Relaxed structures from a DFT study of SiI2OCH(CH2N(CH3)2)(CH3) adsorbed on Si-terminated NiSi2(111)

They can include metastable forms and reference structures, such as a clean host or a free molecule. Learned potentials proposed many of the starting structures, and made any amorphous part.

A slab (C5H12I2NNi48OSi97), relaxed in rev-vdW-DF2 with the first 72 atoms held:
166
Lattice="13.3188 0 0 -6.6594 11.5344 0 0 0 30" pbc="T T F"
Si 2.22 0 6
Si 8.879 0 6
Si -1.11 1.922 6
Si 5.549 1.922 6
Si 2.22 3.845 6
Si 8.879 3.845 6
Si -1.11 5.767 6
Si 5.55 5.767 6
Si -4.44 7.69 6
Si 2.22 7.69 6
Si -1.11 9.612 6
Si 5.55 9.612 6
Ni 4.44 0 6.785
Ni 11.099 0 6.785
Ni 1.11 1.922 6.785
Ni 7.769 1.922 6.785
Ni -2.22 3.845 6.785
Ni 4.44 3.845 6.785
Ni 1.11 5.767 6.785
Ni 7.769 5.767 6.785
Ni -2.22 7.69 6.785
Ni 4.44 7.69 6.785
Ni -5.549 9.612 6.785
Ni 1.11 9.612 6.785
Si 0 0 7.57
Si 6.659 0 7.57
Si 3.33 1.922 7.57
Si 9.989 1.922 7.57
Si 0 3.845 7.57
Si 6.659 3.845 7.57
Si -3.33 5.767 7.57
Si 3.33 5.767 7.57
Si 0 7.69 7.57
Si 6.659 7.69 7.57
Si -3.33 9.612 7.57
Si 3.33 9.612 7.57
Si 4.44 0 9.139
Si 11.099 0 9.139
Si 1.11 1.922 9.139
Si 7.769 1.922 9.139
Si -2.22 3.845 9.139
Si 4.44 3.845 9.139
Si 1.11 5.767 9.139
Si 7.769 5.767 9.139
Si -2.22 7.69 9.139
Si 4.44 7.69 9.139
Si -5.549 9.612 9.139
Si 1.11 9.612 9.139
Ni 0 0 9.924
Ni 6.659 0 9.924
Ni 3.33 1.922 9.924
Ni 9.989 1.922 9.924
Ni 0 3.845 9.924
Ni 6.659 3.845 9.924
Ni -3.33 5.767 9.924
Ni 3.33 5.767 9.924
Ni 0 7.69 9.924
Ni 6.659 7.69 9.924
Ni -3.33 9.612 9.924
Ni 3.33 9.612 9.924
Si 2.22 0 10.709
Si 8.879 0 10.709
Si -1.11 1.922 10.709
Si 5.549 1.922 10.709
Si 2.22 3.845 10.709
Si 8.879 3.845 10.709
Si -1.11 5.767 10.709
Si 5.55 5.767 10.709
Si -4.44 7.69 10.709
Si 2.22 7.69 10.709
Si -1.11 9.612 10.709
Si 5.55 9.612 10.709
Si 0.005 0.006 12.279
Si 6.66 0.016 12.281
Si 3.332 1.935 12.282
Si 9.993 1.933 12.272
Si 0.008 3.856 12.28
Si 6.664 3.857 12.278
Si -3.32 5.778 12.273
Si 3.335 5.776 12.283
Si 0.01 7.697 12.273
Si 6.665 7.697 12.278
Si -3.326 9.621 12.278
Si 3.333 9.618 12.274
Ni 2.222 0.007 13.069
Ni 8.883 0.007 13.058
Ni -1.106 1.928 13.062
Ni 5.547 1.943 13.074
Ni 2.222 3.854 13.067
Ni 8.888 3.857 13.06
Ni -1.102 5.78 13.074
Ni 5.556 5.775 13.064
Ni -4.432 7.69 13.066
Ni 2.224 7.699 13.072
Ni -1.104 9.614 13.054
Ni 5.547 9.615 13.066
Si 4.446 0.003 13.834
Si 11.101 0.003 13.847
Si 7.77 1.931 13.843
Si -2.218 3.85 13.844
Si -5.549 9.611 13.847
Si 1.115 1.929 13.854
Si 4.436 3.863 13.884
Si 1.119 5.773 13.878
Si 7.767 5.77 13.859
Si -2.217 7.698 13.858
Si 4.441 7.688 13.865
Si 1.111 9.616 13.854
Si 8.885 0.014 15.432
Si -1.101 1.928 15.433
Si 8.878 3.856 15.436
Si -1.097 5.786 15.449
Si -4.435 7.696 15.447
Si -1.105 9.613 15.43
Si 5.549 9.609 15.443
Si 2.22 -0.001 15.464
Si 5.546 1.948 15.467
Si 2.222 3.864 15.467
Si 5.556 5.771 15.455
Si 2.22 7.702 15.463
Ni 7.773 1.933 16.147
Ni -2.222 3.854 16.149
Ni -2.208 11.533 16.121
Ni 11.111 0.014 16.156
Ni 1.122 1.934 16.159
Ni 4.428 3.876 16.197
Ni 1.126 5.784 16.204
Ni 7.771 5.772 16.172
Ni -2.214 7.699 16.171
Ni 4.435 7.679 16.174
Ni 1.111 9.626 16.165
Ni 7.766 9.611 16.153
Si 0.015 0.015 16.908
Si 6.65 0.009 16.887
Si 3.356 1.91 16.938
Si 9.984 1.933 16.886
Si 6.656 3.848 16.915
Si -0.015 3.851 16.852
Si -3.328 5.776 16.892
Si 0.005 7.704 16.916
Si 6.659 7.702 16.898
Si -3.323 9.633 16.91
Si 3.334 9.64 16.867
Si 3.327 5.784 17.04
H 1.884 3.686 18.537
H 2.324 7.832 19.118
H 4.111 7.958 19.116
N 3.363 5.978 19.201
H 5.468 6.099 19.187
Si 3.549 1.681 19.297
H 4.825 4.443 19.406
C 3.254 7.422 19.538
C 1.967 3.836 19.631
H 1.316 5.852 19.596
C 4.687 5.494 19.67
H -0.177 4.028 19.944
C 2.223 5.306 19.901
I 5.899 1.433 20.103
H 0.442 2.364 20.07
O 3.055 3.031 20.129
I -4.376 11.209 20.126
C 0.665 3.415 20.3
H 3.246 7.54 20.634
H 4.755 5.608 20.765
H 2.369 5.454 20.987
H 0.75 3.522 21.392

A slab (C5H12I2NNi48OSi97), relaxed in rev-vdW-DF2 with the first 72 atoms held:
166
Lattice="13.3188 0 0 -6.6594 11.5344 0 0 0 30" pbc="T T F"
Si 2.22 0 6
Si 8.879 0 6
Si -1.11 1.922 6
Si 5.549 1.922 6
Si 2.22 3.845 6
Si 8.879 3.845 6
Si -1.11 5.767 6
Si 5.55 5.767 6
Si -4.44 7.69 6
Si 2.22 7.69 6
Si -1.11 9.612 6
Si 5.55 9.612 6
Ni 4.44 0 6.785
Ni 11.099 0 6.785
Ni 1.11 1.922 6.785
Ni 7.769 1.922 6.785
Ni -2.22 3.845 6.785
Ni 4.44 3.845 6.785
Ni 1.11 5.767 6.785
Ni 7.769 5.767 6.785
Ni -2.22 7.69 6.785
Ni 4.44 7.69 6.785
Ni -5.549 9.612 6.785
Ni 1.11 9.612 6.785
Si 0 0 7.57
Si 6.659 0 7.57
Si 3.33 1.922 7.57
Si 9.989 1.922 7.57
Si 0 3.845 7.57
Si 6.659 3.845 7.57
Si -3.33 5.767 7.57
Si 3.33 5.767 7.57
Si 0 7.69 7.57
Si 6.659 7.69 7.57
Si -3.33 9.612 7.57
Si 3.33 9.612 7.57
Si 4.44 0 9.139
Si 11.099 0 9.139
Si 1.11 1.922 9.139
Si 7.769 1.922 9.139
Si -2.22 3.845 9.139
Si 4.44 3.845 9.139
Si 1.11 5.767 9.139
Si 7.769 5.767 9.139
Si -2.22 7.69 9.139
Si 4.44 7.69 9.139
Si -5.549 9.612 9.139
Si 1.11 9.612 9.139
Ni 0 0 9.924
Ni 6.659 0 9.924
Ni 3.33 1.922 9.924
Ni 9.989 1.922 9.924
Ni 0 3.845 9.924
Ni 6.659 3.845 9.924
Ni -3.33 5.767 9.924
Ni 3.33 5.767 9.924
Ni 0 7.69 9.924
Ni 6.659 7.69 9.924
Ni -3.33 9.612 9.924
Ni 3.33 9.612 9.924
Si 2.22 0 10.709
Si 8.879 0 10.709
Si -1.11 1.922 10.709
Si 5.549 1.922 10.709
Si 2.22 3.845 10.709
Si 8.879 3.845 10.709
Si -1.11 5.767 10.709
Si 5.55 5.767 10.709
Si -4.44 7.69 10.709
Si 2.22 7.69 10.709
Si -1.11 9.612 10.709
Si 5.55 9.612 10.709
Si 0.002 0.01 12.282
Si 6.668 0.01 12.274
Si 3.335 1.933 12.279
Si 9.995 1.932 12.28
Si 0.004 3.854 12.284
Si 6.665 3.856 12.27
Si -3.322 5.776 12.274
Si 3.334 5.775 12.278
Si 0.006 7.698 12.272
Si 6.662 7.7 12.279
Si -3.326 9.625 12.28
Si 3.335 9.618 12.28
Ni 2.22 0.015 13.067
Ni 8.886 0.005 13.072
Ni -1.109 1.929 13.065
Ni 5.559 1.934 13.061
Ni 2.225 3.852 13.066
Ni 8.879 3.857 13.066
Ni -1.105 5.782 13.068
Ni 5.555 5.769 13.064
Ni -4.435 7.694 13.056
Ni 2.218 7.693 13.069
Ni -1.101 9.62 13.059
Ni 5.551 9.62 13.072
Si 4.44 0.005 13.841
Si 7.772 1.927 13.847
Si -5.546 9.618 13.843
Si 11.108 0.004 13.872
Si 1.107 1.933 13.872
Si 4.44 3.848 13.855
Si -2.215 3.852 13.85
Si 1.112 5.768 13.864
Si 7.77 5.776 13.855
Si -2.221 7.7 13.858
Si 4.441 7.692 13.851
Si 1.113 9.614 13.856
Si 8.896 0.007 15.447
Si 5.55 1.932 15.436
Si 8.884 3.862 15.44
Si 5.55 5.776 15.445
Si -4.44 7.694 15.433
Si 2.217 7.689 15.449
Si -1.092 9.622 15.437
Si 2.215 0.021 15.461
Si -1.111 1.936 15.465
Si 2.234 3.847 15.452
Si -1.113 5.799 15.454
Si 5.552 9.618 15.472
Ni 4.445 0.006 16.143
Ni -5.544 9.618 16.135
Ni 11.122 0.015 16.192
Ni 1.101 1.942 16.179
Ni 7.768 1.932 16.153
Ni -2.21 3.868 16.154
Ni 4.443 3.85 16.168
Ni 1.107 5.763 16.175
Ni 7.77 5.779 16.168
Ni -2.221 7.713 16.172
Ni 4.437 7.691 16.156
Ni 1.126 9.623 16.168
Si 6.654 0.009 16.89
Si 3.331 1.919 16.904
Si 9.977 1.931 16.869
Si 0.004 3.868 16.946
Si 6.661 3.854 16.887
Si -3.329 5.778 16.901
Si 3.33 5.779 16.903
Si 0.004 7.705 16.907
Si 6.666 7.713 16.915
Si -3.342 9.626 16.881
Si 3.348 9.624 16.912
Si -6.626 11.53 17
H -1.113 2.036 18.479
N -0.083 3.803 19.024
H -1.455 5.418 19.123
H 1.593 2.501 19.157
H 1.968 4.252 19.179
C -1.121 2.758 19.314
H 11.228 3.271 19.275
H 0.265 5.863 19.355
Si -6.398 11.23 19.385
C 1.275 3.477 19.537
C -0.504 5.114 19.583
I -4.008 10.719 20.012
H 10.564 0.756 20.065
I 5.547 9.246 20.114
O 0.016 0.94 20.452
C -1.005 1.938 20.593
H 1.272 3.465 20.637
H -0.628 5.03 20.675
C 10.961 1.319 20.925
H 10.238 2.106 21.186
H -0.674 2.564 21.441
H 11.06 0.631 21.774

A slab (C5H12I2NNi48OSi97), relaxed in rev-vdW-DF2 with the first 72 atoms held:
166
Lattice="13.3188 0 0 -6.6594 11.5344 0 0 0 30" pbc="T T F"
Si 2.22 0 6
Si 8.879 0 6
Si -1.11 1.922 6
Si 5.549 1.922 6
Si 2.22 3.845 6
Si 8.879 3.845 6
Si -1.11 5.767 6
Si 5.55 5.767 6
Si -4.44 7.69 6
Si 2.22 7.69 6
Si -1.11 9.612 6
Si 5.55 9.612 6
Ni 4.44 0 6.785
Ni 11.099 0 6.785
Ni 1.11 1.922 6.785
Ni 7.769 1.922 6.785
Ni -2.22 3.845 6.785
Ni 4.44 3.845 6.785
Ni 1.11 5.767 6.785
Ni 7.769 5.767 6.785
Ni -2.22 7.69 6.785
Ni 4.44 7.69 6.785
Ni -5.549 9.612 6.785
Ni 1.11 9.612 6.785
Si 0 0 7.57
Si 6.659 0 7.57
Si 3.33 1.922 7.57
Si 9.989 1.922 7.57
Si 0 3.845 7.57
Si 6.659 3.845 7.57
Si -3.33 5.767 7.57
Si 3.33 5.767 7.57
Si 0 7.69 7.57
Si 6.659 7.69 7.57
Si -3.33 9.612 7.57
Si 3.33 9.612 7.57
Si 4.44 0 9.139
Si 11.099 0 9.139
Si 1.11 1.922 9.139
Si 7.769 1.922 9.139
Si -2.22 3.845 9.139
Si 4.44 3.845 9.139
Si 1.11 5.767 9.139
Si 7.769 5.767 9.139
Si -2.22 7.69 9.139
Si 4.44 7.69 9.139
Si -5.549 9.612 9.139
Si 1.11 9.612 9.139
Ni 0 0 9.924
Ni 6.659 0 9.924
Ni 3.33 1.922 9.924
Ni 9.989 1.922 9.924
Ni 0 3.845 9.924
Ni 6.659 3.845 9.924
Ni -3.33 5.767 9.924
Ni 3.33 5.767 9.924
Ni 0 7.69 9.924
Ni 6.659 7.69 9.924
Ni -3.33 9.612 9.924
Ni 3.33 9.612 9.924
Si 2.22 0 10.709
Si 8.879 0 10.709
Si -1.11 1.922 10.709
Si 5.549 1.922 10.709
Si 2.22 3.845 10.709
Si 8.879 3.845 10.709
Si -1.11 5.767 10.709
Si 5.55 5.767 10.709
Si -4.44 7.69 10.709
Si 2.22 7.69 10.709
Si -1.11 9.612 10.709
Si 5.55 9.612 10.709
Si 0.012 0.006 12.276
Si 6.662 0.009 12.279
Si 3.336 1.934 12.282
Si 9.998 1.931 12.277
Si 6.661 3.849 12.282
Si 0.007 3.857 12.275
Si -3.32 5.779 12.277
Si 3.331 5.777 12.278
Si 0.003 7.705 12.276
Si 6.663 7.691 12.28
Si -3.319 9.631 12.276
Si 3.337 9.614 12.27
Ni 2.226 0.01 13.074
Ni 8.889 -0.001 13.053
Ni -1.097 1.925 13.062
Ni 5.552 1.927 13.072
Ni 2.221 3.857 13.062
Ni 8.887 3.853 13.062
Ni -1.099 5.782 13.068
Ni 5.545 5.763 13.075
Ni -4.427 7.707 13.053
Ni 2.216 7.7 13.069
Ni -1.106 9.625 13.082
Ni 5.555 9.615 13.062
Si 11.102 0.001 13.844
Si 7.774 1.921 13.827
Si -2.207 3.849 13.841
Si 7.776 5.782 13.818
Si 4.439 0.009 13.887
Si 1.121 1.93 13.865
Si 4.432 3.837 13.88
Si 1.117 5.768 13.865
Si -2.216 7.697 13.859
Si 4.436 7.69 13.851
Si -5.543 9.618 13.851
Si 1.113 9.617 13.859
Si 8.881 -0.001 15.427
Si -1.095 1.932 15.436
Si 8.905 3.858 15.445
Si -1.104 5.781 15.45
Si -4.428 7.704 15.429
Si 2.221 7.694 15.449
Si 5.551 9.605 15.434
Si 2.232 0.012 15.467
Si 5.546 1.917 15.477
Si 2.222 3.856 15.452
Si 5.533 5.773 15.463
Si -1.11 9.636 15.465
Ni 11.096 0.004 16.149
Ni 7.785 1.922 16.113
Ni -2.201 3.852 16.148
Ni 7.78 5.795 16.1
Ni 4.434 0.017 16.22
Ni 1.131 1.934 16.175
Ni 4.422 3.828 16.191
Ni 1.116 5.776 16.179
Ni -2.215 7.703 16.171
Ni 4.436 7.694 16.164
Ni -5.544 9.617 16.16
Ni 1.113 9.622 16.172
Si 6.691 3.875 16.827
Si 6.643 11.529 16.841
Si 6.676 0.027 16.919
Si 9.986 1.928 16.887
Si 0.003 3.846 16.897
Si 3.339 5.76 16.929
Si 9.983 5.773 16.908
Si 0.004 7.698 16.9
Si 6.67 7.684 16.9
Si -3.331 9.618 16.909
Si 3.335 9.615 16.89
Si 3.333 1.916 17.067
H 0.966 1.411 19.013
Si 6.806 3.739 19.148
H -4.726 11.441 19.114
N 3.034 1.704 19.337
H 1.949 3.501 19.307
H 4.48 0.175 19.353
O 5.905 2.392 19.407
C 1.798 0.917 19.526
H 3.684 3.702 19.661
C 2.808 3.072 19.845
C 4.124 0.96 20.044
I 9.108 3.507 20.12
I 5.791 5.696 20.344
H 6.679 0.089 20.524
C 5.311 1.767 20.543
H 1.567 0.841 20.604
H 3.679 0.46 20.922
H 2.577 3.055 20.925
C 6.308 0.844 21.233
H 4.977 2.551 21.248
H 7.165 1.419 21.606
H 5.836 0.332 22.084
